Relaxed structures from a DFT study of the etch step (*O)3SiF + CH3F(g) → (*O)2SiF2 + *OCH3 (CH3F breaking the Si-O back bond) on α-cristobalite SiO2(101) with 4.9 single silanols per nm²

They can include metastable forms, forms that only their symmetry keeps from distorting, and reference structures, such as a clean host or a free molecule. Many lattices were held, and may come from another functional. Learned potentials proposed many of the starting structures, and made any amorphous part.

A slab (1 C, 2 F, 18 H, 63 O and 32 Si atoms), relaxed in r2SCAN+rVV10 with the first 40 atoms held:
116
Lattice="12.8567 0 0 -2.0524 12.6918 0 0 0 25" pbc="T T F"
H 7.08 2.814 6
H 3.353 5.987 6
H -0.375 9.16 6
H 8.755 12.333 6
H 1.73 0.184 6.474
H 10.859 3.357 6.474
H 7.132 6.53 6.474
H 3.405 9.703 6.474
O 5.86 1.102 7.332
O 2.133 4.275 7.332
O 11.262 7.448 7.332
O 7.535 10.621 7.332
Si 6.589 2.542 7.355
Si 2.862 5.715 7.355
Si -0.866 8.888 7.355
Si 8.264 12.061 7.355
Si 2.254 0.295 7.843
O 9.267 0.518 7.774
Si 11.383 3.467 7.843
O 5.539 3.691 7.774
Si 7.656 6.64 7.843
O 1.812 6.864 7.774
Si 3.929 9.813 7.843
O 10.941 10.037 7.774
O 0 2.816 7.898
O 9.129 5.989 7.898
O 5.402 9.162 7.898
O 1.675 12.335 7.898
Si 5.232 0.017 8.345
O 2.383 1.84 8.29
Si 1.505 3.19 8.345
O 11.512 5.013 8.29
Si 10.634 6.363 8.345
O 7.785 8.186 8.29
Si 6.907 9.536 8.345
O 4.058 11.358 8.29
O 7.806 2.577 8.414
O 4.078 5.75 8.414
O 0.351 8.923 8.414
O 9.481 12.096 8.414
Si 10.772 11.239 8.848
Si 9.105 1.716 8.852
O 10.409 2.669 8.858
Si 5.376 4.892 8.852
O 6.677 5.849 8.863
Si 1.645 8.06 8.852
O 2.951 9.018 8.87
O -0.769 12.182 8.867
O 1.594 3.888 9.792
O 10.703 7.046 9.803
O 6.932 10.138 9.849
O 5.266 0.576 9.871
O 5.185 4.301 10.344
O 1.41 7.457 10.332
O 10.479 10.71 10.343
O 8.938 1.135 10.354
O 0.269 2.131 11.154
Si 0.957 3.591 11.233
O 9.065 5.567 11.181
Si 10.023 6.863 11.248
Si 4.592 0.326 11.315
Si 6.333 9.923 11.328
O 1.721 11.619 11.287
O 5.438 8.572 11.353
O 3.63 1.577 11.642
O -0.146 4.71 11.579
O 9.132 8.148 11.605
O 5.45 11.234 11.701
Si 9.544 1.565 11.79
Si 11.042 10.901 11.844
O 9.734 3.171 11.885
Si 5.717 4.508 11.862
Si 1.893 7.613 11.868
O -0.398 10.143 11.916
O 7.202 3.905 12.044
O 3.391 7.042 12.026
O 10.985 0.88 12.057
Si 8.729 4.392 12.24
O 5.792 6.078 12.235
O -1.568 12.451 12.228
Si 12.546 1.159 12.314
O 2.126 3.645 12.35
O 1.909 9.159 12.315
Si 1.101 10.549 12.337
O 11.173 6.709 12.372
Si 4.918 7.426 12.388
O 5.689 0.231 12.526
O 7.458 9.89 12.476
Si 3.409 2.744 12.748
Si -0.392 5.814 12.737
O 4.711 3.694 12.842
O 0.902 6.778 12.838
Si 8.847 9.155 12.841
O 10.029 10.251 12.915
O 8.517 1.09 12.951
Si 4.625 11.737 12.973
F 3.778 10.464 13.446
O -0.088 1.881 13.764
O 8.923 4.894 13.77
O 1.133 11.305 13.786
O 5.128 7.912 13.923
H 0.823 1.861 14.101
O -0.757 5.072 14.138
H 9.823 5.093 14.067
O 3.002 2.056 14.171
H -0.475 4.152 14.228
H 4.691 8.735 14.169
H 3.378 1.186 14.35
C 8.882 1.456 14.299
H 9.512 2.35 14.307
O 8.781 8.428 14.278
F 5.362 11.991 14.337
H 8.028 7.857 14.461
H 1.021 10.758 14.568
H 9.414 0.631 14.774
H 7.967 1.671 14.849

A slab (1 C, 2 F, 18 H, 63 O and 32 Si atoms), relaxed in r2SCAN+rVV10 with the first 40 atoms held:
116
Lattice="12.8567 0 0 -2.0524 12.6918 0 0 0 25" pbc="T T F"
H 7.08 2.814 6
H 3.353 5.987 6
H -0.375 9.16 6
H 8.755 12.333 6
H 1.73 0.184 6.474
H 10.859 3.357 6.474
H 7.132 6.53 6.474
H 3.405 9.703 6.474
O 5.86 1.102 7.332
O 2.133 4.275 7.332
O 11.262 7.448 7.332
O 7.535 10.621 7.332
Si 6.589 2.542 7.355
Si 2.862 5.715 7.355
Si -0.866 8.888 7.355
Si 8.264 12.061 7.355
Si 2.254 0.294 7.843
O 9.266 0.518 7.774
Si 11.383 3.467 7.843
O 5.539 3.691 7.774
Si 7.656 6.64 7.843
O 1.812 6.864 7.774
Si 3.929 9.813 7.843
O 10.942 10.037 7.774
O 0 2.816 7.898
O 9.129 5.989 7.898
O 5.402 9.162 7.898
O 1.675 12.335 7.898
Si 5.232 0.017 8.345
O 2.383 1.84 8.29
Si 1.505 3.19 8.345
O 11.512 5.013 8.29
Si 10.634 6.363 8.345
O 7.785 8.186 8.29
Si 6.907 9.536 8.345
O 4.058 11.358 8.29
O 7.806 2.577 8.414
O 4.078 5.75 8.414
O 0.351 8.923 8.414
O 9.48 12.096 8.414
Si 9.105 1.717 8.852
O 10.41 2.67 8.861
Si 5.377 4.891 8.852
O 6.677 5.85 8.863
Si 1.648 8.059 8.856
O 2.951 9.021 8.869
Si 10.77 11.239 8.853
O -0.77 12.181 8.869
O 1.58 3.883 9.795
O 10.72 7.057 9.795
O 6.908 10.16 9.841
O 5.254 0.589 9.867
O 5.204 4.282 10.339
O 1.457 7.435 10.336
O 8.935 1.152 10.361
O 10.461 10.72 10.35
O 9.056 5.572 11.136
O 0.25 2.148 11.188
Si 0.939 3.609 11.238
Si 10.007 6.873 11.218
Si 4.57 0.361 11.31
O 5.449 8.56 11.335
Si 6.292 9.942 11.313
O 1.694 11.659 11.3
O 9.094 8.15 11.547
O 3.61 1.619 11.628
O -0.159 4.742 11.569
O 5.36 11.213 11.693
Si 9.527 1.588 11.8
O 9.733 3.194 11.902
Si 5.718 4.518 11.86
Si 1.903 7.638 11.883
O -0.418 10.179 11.921
Si 11.009 10.902 11.861
O 10.96 0.9 12.085
O 7.208 3.934 12.089
O 3.394 7.081 12.138
Si 8.737 4.425 12.231
O 5.794 6.092 12.19
Si 12.521 1.173 12.345
O 1.906 9.197 12.254
Si 1.081 10.571 12.347
O -1.62 12.451 12.263
O 2.11 3.683 12.354
O 11.138 6.739 12.366
Si 4.94 7.448 12.412
O 7.438 9.954 12.444
O 5.678 0.296 12.515
Si 3.393 2.777 12.743
Si -0.412 5.853 12.72
O 4.702 3.719 12.842
O 0.876 6.817 12.832
Si 8.786 9.143 12.784
O 8.482 1.128 12.947
O 9.996 10.207 12.913
Si 4.571 11.764 12.97
F 3.626 10.593 13.485
O 9.009 5.007 13.732
O -0.109 1.893 13.794
O 1.043 11.214 13.846
O 5.133 7.987 13.925
H 9.938 5.001 14.018
H 0.8 1.863 14.133
O -0.808 5.106 14.116
O 2.98 2.092 14.166
H 8.838 7.428 14.242
H 6.036 8.1 14.244
O 8.488 8.322 14.153
C 8.801 1.517 14.297
H 9.426 2.415 14.313
H -0.455 4.216 14.251
F 5.372 11.99 14.301
H 3.357 1.228 14.366
H 1.768 10.926 14.408
H 9.323 0.706 14.804
H 7.867 1.735 14.814
